Relaxed structures from a DFT study of the (11-22)[1-100] symmetric tilt grain boundary in hcp Re

They can include metastable forms and reference structures, such as a clean host or a free molecule. Learned potentials proposed many of the starting structures, and made any amorphous part.

One form of the boundary (Re44), relaxed in r2SCAN:
{"group": "Pnma", "cell": {"a": 5.246, "b": 25.982, "c": 4.777}, "sites": [["Re", "4c", 0.0074, 0.75, 0.6519], ["Re", "8d", 0.0388, 0.0677, 0.1652], ["Re", "8d", 0.0936, 0.6124, 0.3376], ["Re", "8d", 0.1177, 0.2005, 0.8348], ["Re", "8d", 0.1761, 0.0221, 0.6674], ["Re", "8d", 0.2296, 0.6597, 0.8317]]}

One form of the boundary (Re48), relaxed in r2SCAN:
{"group": "Pbcm", "cell": {"a": 4.777, "b": 5.246, "c": 28.335}, "sites": [["Re", "4c", 0.4176, 0.75, 0], ["Re", "4d", 0.4017, 0.5773, 0.75], ["Re", "8e", 0.0829, 0.1098, 0.0412], ["Re", "8e", 0.0848, 0.548, 0.2046], ["Re", "8e", 0.0878, 0.6637, 0.6239], ["Re", "8e", 0.4151, 0.0308, 0.5828], ["Re", "8e", 0.4186, 0.2007, 0.1672]]}

One form of the boundary (Re44), relaxed in r2SCAN:
{"group": "Pnma", "cell": {"a": 5.246, "b": 25.982, "c": 4.777}, "sites": [["Re", "4c", 0.0075, 0.25, 0.8481], ["Re", "8d", 0.0388, 0.5677, 0.3348], ["Re", "8d", 0.0937, 0.1124, 0.1624], ["Re", "8d", 0.1176, 0.7005, 0.6652], ["Re", "8d", 0.1761, 0.5221, 0.8326], ["Re", "8d", 0.2297, 0.1597, 0.6683]]}

The cleaved cell (Re44), relaxed in r2SCAN:
44
Lattice="4.7775 0 0 0 5.2457 0 0 0 38.9816" pbc="T T F"
Re 1.604 2.104 7.315
Re 0.786 4.726 7.315
Re 3.862 1.238 8.248
Re 3.305 3.861 8.248
Re 1.57 0.452 9.468
Re 0.82 3.075 9.468
Re 3.198 2.412 10.637
Re 3.97 5.035 10.637
Re 0.802 1.723 11.841
Re 1.588 4.346 11.841
Re 3.191 0.91 12.973
Re 3.976 3.533 12.973
Re 0.792 0.192 14.164
Re 1.598 2.815 14.164
Re 4 2.138 15.328
Re 3.168 4.761 15.328
Re 1.585 1.413 16.559
Re 0.806 4.035 16.559
Re 3.991 0.612 17.612
Re 3.176 3.235 17.612
Re 0.725 2.582 18.9
Re 1.665 5.205 18.9
Re 3.987 0.596 20.189
Re 3.18 3.219 20.189
Re 1.583 1.398 21.25
Re 0.808 4.021 21.25
Re 4.002 2.119 22.475
Re 3.165 4.742 22.475
Re 0.79 0.203 23.638
Re 1.6 2.826 23.638
Re 3.188 0.916 24.823
Re 3.98 3.538 24.823
Re 0.802 1.649 25.991
Re 1.589 4.272 25.991
Re 3.191 2.431 27.145
Re 3.976 5.054 27.145
Re 1.581 0.509 28.338
Re 0.809 3.132 28.338
Re 3.96 1.174 29.514
Re 3.208 3.797 29.514
Re 1.473 1.961 30.727
Re 0.917 4.584 30.727
Re 3.173 0.201 31.667
Re 3.994 2.824 31.667

The cleaved cell (Re44), relaxed in r2SCAN:
44
Lattice="4.7775 0 0 0 5.2457 0 0 0 38.9816" pbc="T T F"
Re 3.577 1.489 7.331
Re 3.374 4.112 7.331
Re 1.326 0.373 8.126
Re 0.847 2.996 8.126
Re 3.064 2.406 9.532
Re 3.886 5.029 9.532
Re 0.708 1.731 10.592
Re 1.465 4.354 10.592
Re 3.063 0.973 11.819
Re 3.888 3.596 11.819
Re 0.682 0.206 12.96
Re 1.491 2.828 12.96
Re 3.89 2.152 14.153
Re 3.06 4.775 14.153
Re 1.466 1.434 15.362
Re 0.707 4.057 15.362
Re 3.881 0.619 16.428
Re 3.07 3.242 16.428
Re 1.557 0.008 17.721
Re 0.616 2.631 17.721
Re 3.879 0.696 19.004
Re 3.072 3.318 19.004
Re 1.476 1.487 20.061
Re 0.697 4.11 20.061
Re 3.896 2.197 21.294
Re 3.054 4.82 21.294
Re 0.679 0.272 22.455
Re 1.494 2.895 22.455
Re 3.078 1.019 23.632
Re 3.872 3.642 23.632
Re 0.69 1.751 24.793
Re 1.483 4.374 24.793
Re 3.081 2.44 25.987
Re 3.869 5.062 25.987
Re 1.481 0.613 27.132
Re 0.692 3.235 27.132
Re 3.862 1.319 28.328
Re 3.089 3.942 28.328
Re 1.462 1.982 29.495
Re 0.711 4.605 29.495
Re 3.202 0.125 30.72
Re 3.748 2.748 30.72
Re 0.69 1.019 31.651
Re 1.483 3.642 31.651
